Relaxed structures from a DFT study of NH3 adsorbed on fluorinated α-Al2O3(0001), with 5.1 terminal F and 5.1 bridging F per nm²

They can include metastable forms and reference structures, such as a clean host or a free molecule. Learned potentials proposed many of the starting structures, and made any amorphous part.

A slab (Al56F28H3NO70), relaxed in r2SCAN+rVV10 with the first 42 atoms held:
158
Lattice="12.5758 0 0 -6.2879 10.891 0 0 0 28" pbc="T T F"
F 8.126 1.446 5.001
F 3.639 3.002 5.001
F -0.848 4.56 5
F 7.23 6.113 5.001
F 2.74 7.672 5
F -1.755 9.225 5
F 6.331 10.783 5
Al 0.031 0.167 6.603
Al 8.114 1.724 6.604
Al 3.624 3.28 6.603
Al -0.867 4.836 6.604
Al 7.217 6.391 6.604
Al 2.726 7.947 6.604
Al -1.766 9.503 6.603
F 8.436 0.029 7.319
F 3.944 1.585 7.319
F -0.547 3.14 7.318
F 7.538 4.697 7.318
F 3.046 6.253 7.318
F -1.444 7.808 7.318
F 6.639 9.364 7.318
O 11.106 0.622 7.385
O 1.325 1.072 7.357
O 6.614 2.178 7.385
O 9.409 2.628 7.357
O 2.123 3.734 7.385
O 4.918 4.184 7.357
O -2.368 5.29 7.385
O 0.427 5.74 7.357
O 5.716 6.846 7.385
O -4.065 7.295 7.357
O 1.225 8.402 7.385
O 4.02 8.852 7.357
O -3.267 9.957 7.385
O -0.472 10.407 7.357
Al 5.508 1.033 8.221
Al 1.017 2.589 8.221
Al 9.102 4.145 8.221
Al 4.61 5.701 8.221
Al 0.118 7.257 8.221
Al -4.372 8.813 8.221
Al 3.712 10.369 8.221
Al 2.659 0.468 8.546
Al 10.747 2.025 8.544
Al 6.257 3.581 8.539
Al 1.763 5.136 8.543
Al -2.725 6.694 8.541
Al 5.358 8.252 8.541
Al 0.868 9.807 8.543
O 4.288 0.108 9.47
O 6.812 0.528 9.485
O 9.612 0.898 9.464
O -0.203 1.666 9.471
O 2.321 2.079 9.487
O 5.118 2.456 9.466
O 7.878 3.229 9.456
O 10.41 3.644 9.481
O 0.628 4.011 9.47
O 3.391 4.776 9.467
O 5.913 5.194 9.488
O 8.714 5.572 9.467
O -1.099 6.334 9.47
O 1.424 6.75 9.488
O 4.223 7.122 9.465
O 6.984 7.889 9.47
O -3.066 8.305 9.488
O -0.27 8.679 9.469
O 2.494 9.442 9.466
O 5.018 9.857 9.49
O -4.766 10.233 9.474
Al 0.008 0.012 10.313
Al 8.103 1.574 10.295
Al 3.606 3.116 10.289
Al -0.883 4.674 10.299
Al 7.202 6.234 10.29
Al 2.714 7.79 10.285
Al -1.781 9.345 10.295
Al 5.383 1.026 10.82
Al 0.871 2.579 10.829
Al 8.975 4.148 10.812
Al 4.482 5.694 10.814
Al -0.014 7.255 10.818
Al -4.509 8.812 10.822
Al 3.579 10.369 10.829
O 8.348 0.137 11.631
O 11.164 0.5 11.629
O 6.663 2.067 11.629
O 9.18 2.51 11.612
O 2.17 3.621 11.628
O 7.46 4.811 11.642
O -2.317 5.192 11.632
O 2.97 6.357 11.644
O 5.764 6.734 11.631
O 1.271 8.297 11.632
O -3.221 9.846 11.633
O 1.102 0.925 11.655
O 3.866 1.69 11.651
O -0.637 3.247 11.663
O 4.697 4.039 11.652
O 0.207 5.599 11.652
O 8.29 7.157 11.653
O -1.523 7.918 11.658
O 3.797 8.706 11.654
O 6.558 9.468 11.672
O -0.692 10.262 11.654
Al 2.719 0.566 12.575
Al 10.775 2.109 12.62
Al 6.336 3.67 12.562
Al 1.832 5.23 12.565
Al -2.659 6.793 12.584
Al 5.424 8.344 12.584
Al 0.954 9.918 12.588
Al 8 1.559 12.895
Al 3.479 3.103 12.88
Al -1.014 4.672 12.891
Al 7.082 6.223 12.879
Al 2.577 7.792 12.868
Al -1.91 9.344 12.886
Al 6.132 10.887 12.923
F 9.566 1.118 13.645
O 6.867 0.423 13.732
O 2.374 1.972 13.736
O 10.459 3.559 13.749
O 5.978 5.075 13.73
O 1.494 6.635 13.727
O -3.017 8.202 13.744
O -0.413 1.524 13.773
F 5.039 2.566 13.813
O 7.658 3.083 13.754
F 0.56 4.129 13.805
O 3.169 4.615 13.765
F 8.644 5.681 13.797
O -1.305 6.196 13.777
F 4.15 7.209 13.782
O 6.761 7.723 13.771
F -0.351 8.792 13.818
O 2.277 9.286 13.788
O 5.06 9.719 13.792
F -4.845 10.34 13.82
O -2.222 10.855 13.764
Al 5.366 0.873 14.502
Al 0.874 2.432 14.509
Al 8.951 3.972 14.52
Al 4.472 5.52 14.461
Al -0.003 7.108 14.491
Al -4.527 8.65 14.503
Al 3.602 9.917 14.796
F 9.764 0.251 15.912
F 5.344 1.111 16.117
F 0.893 2.717 16.117
F 8.895 4.293 16.119
F 4.45 5.894 16.068
F 0.166 7.421 16.094
F -4.605 8.883 16.12
H 4.08 7.699 16.25
N 3.576 8.588 16.275
H 2.605 8.341 16.479
H 3.904 9.095 17.094

A slab (Al56F28H3NO70), relaxed in r2SCAN+rVV10 with the first 42 atoms held:
158
Lattice="12.5758 0 0 -6.2879 10.891 0 0 0 28" pbc="T T F"
F 8.126 1.446 5.001
F 3.639 3.002 5.001
F -0.848 4.56 5
F 7.23 6.113 5.001
F 2.74 7.672 5
F -1.755 9.225 5
F 6.331 10.783 5
Al 0.031 0.167 6.603
Al 8.114 1.724 6.604
Al 3.624 3.28 6.603
Al -0.867 4.836 6.604
Al 7.217 6.391 6.604
Al 2.726 7.947 6.604
Al -1.766 9.503 6.603
F 8.436 0.029 7.319
F 3.944 1.585 7.319
F -0.547 3.14 7.318
F 7.538 4.697 7.318
F 3.046 6.253 7.318
F -1.444 7.808 7.318
F 6.639 9.364 7.318
O 11.106 0.622 7.385
O 1.325 1.072 7.357
O 6.614 2.178 7.385
O 9.409 2.628 7.357
O 2.123 3.734 7.385
O 4.918 4.184 7.357
O -2.368 5.29 7.385
O 0.427 5.74 7.357
O 5.716 6.846 7.385
O -4.065 7.295 7.357
O 1.225 8.402 7.385
O 4.02 8.852 7.357
O -3.267 9.957 7.385
O -0.472 10.407 7.357
Al 5.508 1.033 8.221
Al 1.017 2.589 8.221
Al 9.102 4.145 8.221
Al 4.61 5.701 8.221
Al 0.118 7.257 8.221
Al -4.372 8.813 8.221
Al 3.712 10.369 8.221
Al 2.659 0.468 8.546
Al 10.747 2.025 8.544
Al 6.257 3.58 8.539
Al 1.763 5.136 8.543
Al -2.725 6.694 8.541
Al 5.358 8.252 8.541
Al 0.868 9.807 8.543
O 4.288 0.108 9.47
O 6.812 0.528 9.485
O 9.612 0.898 9.464
O -0.203 1.666 9.471
O 2.321 2.079 9.487
O 5.118 2.456 9.466
O 7.878 3.229 9.456
O 10.41 3.644 9.481
O 0.628 4.011 9.47
O 3.391 4.776 9.467
O 5.913 5.194 9.488
O 8.714 5.572 9.467
O -1.099 6.334 9.47
O 1.424 6.749 9.488
O 4.223 7.122 9.465
O 6.984 7.889 9.47
O -3.067 8.305 9.488
O -0.27 8.679 9.469
O 2.494 9.442 9.466
O 5.019 9.857 9.49
O -4.766 10.233 9.474
Al 0.008 0.012 10.313
Al 8.103 1.574 10.296
Al 3.606 3.116 10.289
Al -0.883 4.674 10.299
Al 7.202 6.234 10.29
Al 2.714 7.79 10.284
Al -1.781 9.345 10.295
Al 5.383 1.026 10.82
Al 0.871 2.579 10.829
Al 8.975 4.148 10.812
Al 4.481 5.694 10.814
Al -0.014 7.255 10.818
Al -4.51 8.812 10.822
Al 3.578 10.369 10.829
O 8.348 0.137 11.63
O 11.164 0.5 11.629
O 6.663 2.067 11.629
O 9.18 2.51 11.612
O 2.17 3.621 11.628
O 7.46 4.811 11.642
O -2.317 5.192 11.632
O 2.969 6.357 11.644
O 5.763 6.734 11.631
O 1.271 8.297 11.632
O -3.221 9.846 11.633
O 1.101 0.925 11.655
O 3.866 1.69 11.651
O -0.637 3.247 11.663
O 4.697 4.039 11.652
O 0.207 5.599 11.652
O 8.29 7.157 11.653
O -1.523 7.918 11.658
O 3.797 8.706 11.654
O 6.558 9.468 11.672
O -0.693 10.262 11.654
Al 2.719 0.566 12.575
Al 10.775 2.108 12.62
Al 6.336 3.67 12.562
Al 1.832 5.23 12.565
Al -2.659 6.793 12.584
Al 5.424 8.344 12.584
Al 0.954 9.918 12.587
Al 8 1.559 12.895
Al 3.479 3.103 12.88
Al -1.014 4.672 12.891
Al 7.082 6.223 12.879
Al 2.577 7.792 12.867
Al -1.91 9.344 12.886
Al 6.132 10.886 12.924
F 9.566 1.119 13.646
O 6.866 0.423 13.732
O 2.374 1.972 13.736
O 10.459 3.559 13.75
O 5.977 5.075 13.73
O 1.494 6.635 13.726
O -3.017 8.202 13.744
O -0.413 1.524 13.773
F 5.039 2.566 13.813
O 7.658 3.083 13.754
F 0.56 4.129 13.805
O 3.169 4.615 13.765
F 8.644 5.681 13.797
O -1.305 6.196 13.777
F 4.15 7.209 13.782
O 6.761 7.723 13.771
F -0.352 8.792 13.818
O 2.276 9.286 13.786
O 5.059 9.718 13.793
F -4.845 10.34 13.82
O -2.222 10.855 13.764
Al 5.365 0.873 14.502
Al 0.873 2.432 14.509
Al 8.95 3.972 14.52
Al 4.472 5.521 14.461
Al -0.003 7.108 14.49
Al -4.527 8.649 14.504
Al 3.601 9.915 14.797
F 9.77 0.249 15.913
F 5.345 1.11 16.117
F 0.893 2.717 16.117
F 8.895 4.293 16.119
F 4.45 5.894 16.068
F 0.172 7.423 16.093
F -4.603 8.883 16.12
H 4.07 7.697 16.255
N 3.559 8.582 16.273
H 2.587 8.329 16.459
H 3.87 9.091 17.098
